Relaxed structures: Fd-3m PrMg2(111) on P63/mmc Mg(0001)

1 cell of PrMg2(111) on 4 of Mg(0001), with [01-1] along [11-20]; the film is strained by +2.3% and +2.3% in the plane and −2.3% along its normal. The learned potential PET-MAD placed the film on the substrate, for up to three pairs of terminations. DFT then relaxed up to 6 Å on each side of the interface, with the rest of the substrate held and the rest of the film rigid, and the same atoms of each slab alone.

The interface (32 Mg and 6 Pr atoms), relaxed in r2SCAN+rVV10:
38
Lattice="6.2835 0 0 -3.1418 5.4417 0 0 0 38.4" pbc="T T F"
Mg 1.571 0.907 6.505
Mg 4.713 0.907 6.505
Mg 0 3.628 6.505
Mg 3.142 3.628 6.505
Mg 0.001 1.813 9.121
Mg 3.143 1.813 9.121
Mg -1.57 4.534 9.121
Mg 1.572 4.534 9.121
Mg 1.571 0.907 11.718
Mg 4.713 0.907 11.718
Mg 0 3.628 11.718
Mg 3.142 3.628 11.718
Mg -0.005 1.807 14.292
Mg 3.135 1.814 14.323
Mg -1.581 4.537 14.291
Mg 1.571 4.537 14.292
Mg 0.007 3.618 16.819
Mg 1.604 0.912 16.908
Mg 4.695 0.912 16.905
Mg 3.149 3.589 16.908
Mg 0.002 1.779 19.351
Mg -1.593 4.541 19.352
Mg 1.596 4.542 19.351
Pr 3.146 1.804 20.857
Mg 0.002 3.621 21.706
Pr -3.13 5.428 22.356
Mg -1.559 2.708 24.137
Mg 1.578 2.709 24.134
Mg 0.009 5.431 24.14
Pr -3.132 5.429 25.917
Mg 3.151 1.807 26.587
Pr 0.009 3.617 27.257
Mg 1.575 0.891 29.06
Mg 4.727 0.892 29.055
Mg 3.155 3.623 29.061
Pr 0.011 3.616 30.834
Mg 3.145 5.428 31.639
Pr 3.143 1.797 31.948

The strained slab of Fd-3m PrMg2(111) alone (12 Mg and 6 Pr atoms), relaxed in r2SCAN+rVV10:
18
Lattice="6.2835 0 0 -3.1418 5.4417 0 0 0 25.92" pbc="T T F"
Mg -0.003 1.816 6.606
Mg -1.556 4.526 6.608
Mg 1.566 4.534 6.605
Pr 3.138 1.816 8.44
Mg 0.013 3.622 9.028
Pr -3.104 5.42 9.497
Mg -1.551 2.711 11.489
Mg 1.587 2.713 11.485
Mg 0.017 5.434 11.491
Pr -3.123 5.432 13.268
Mg 3.159 1.81 13.938
Pr 0.017 3.62 14.608
Mg 1.584 0.894 16.411
Mg 4.736 0.895 16.407
Mg 3.164 3.626 16.413
Pr 0.02 3.619 18.186
Mg -3.13 5.431 18.99
Pr 3.152 1.801 19.3

The interface (32 Mg and 6 Pr atoms), relaxed in r2SCAN+rVV10:
38
Lattice="6.2835 0 0 -3.1418 5.4417 0 0 0 40.32" pbc="T T F"
Mg 1.571 0.907 7.335
Mg 4.713 0.907 7.335
Mg 0 3.628 7.335
Mg 3.142 3.628 7.335
Mg 0.001 1.813 9.952
Mg 3.143 1.813 9.952
Mg -1.57 4.534 9.952
Mg 1.572 4.534 9.952
Mg 1.571 0.907 12.549
Mg 4.713 0.907 12.549
Mg 0 3.628 12.549
Mg 3.142 3.628 12.549
Mg -0.004 1.764 15.095
Mg -1.62 4.566 15.109
Mg 1.612 4.566 15.097
Mg 3.135 1.823 15.367
Mg 0.014 3.617 17.324
Mg 1.57 0.897 18.078
Mg 4.735 0.9 18.068
Mg 3.154 3.655 18.075
Pr 0.019 3.669 20.376
Mg 3.148 1.847 20.644
Pr 0.011 0.026 21.198
Mg 3.149 0.065 23.228
Mg 1.603 2.748 23.231
Mg -1.583 2.75 23.226
Pr 0.005 0.046 25.045
Mg 0.006 3.672 25.682
Pr 3.151 1.856 26.351
Mg 0.013 1.858 28.131
Mg -1.562 4.577 28.134
Mg 1.58 4.576 28.128
Pr 3.146 1.852 30.041
Mg 0.01 0.037 30.583
Pr 0.006 3.657 31.25
Mg 1.575 0.933 33.004
Mg 4.726 0.935 32.998
Mg 3.148 3.663 33

The strained slab of Fd-3m PrMg2(111) alone (12 Mg and 6 Pr atoms), relaxed in r2SCAN+rVV10:
18
Lattice="6.2835 0 0 -3.1418 5.4417 0 0 0 25.92" pbc="T T F"
Pr -0.015 3.694 6.642
Mg 3.163 1.859 6.929
Pr 0.06 0.023 7.69
Mg 3.173 0.059 9.506
Mg -1.556 2.752 9.506
Mg 1.606 2.759 9.502
Pr 0.007 0.055 11.357
Mg 0.024 3.674 11.983
Pr 3.169 1.858 12.653
Mg 0.031 1.86 14.432
Mg -1.544 4.579 14.435
Mg 1.598 4.578 14.429
Pr 3.164 1.855 16.342
Mg 0.028 0.039 16.884
Pr 0.024 3.659 17.551
Mg 1.593 0.935 19.305
Mg 4.744 0.937 19.3
Mg 3.166 3.665 19.302
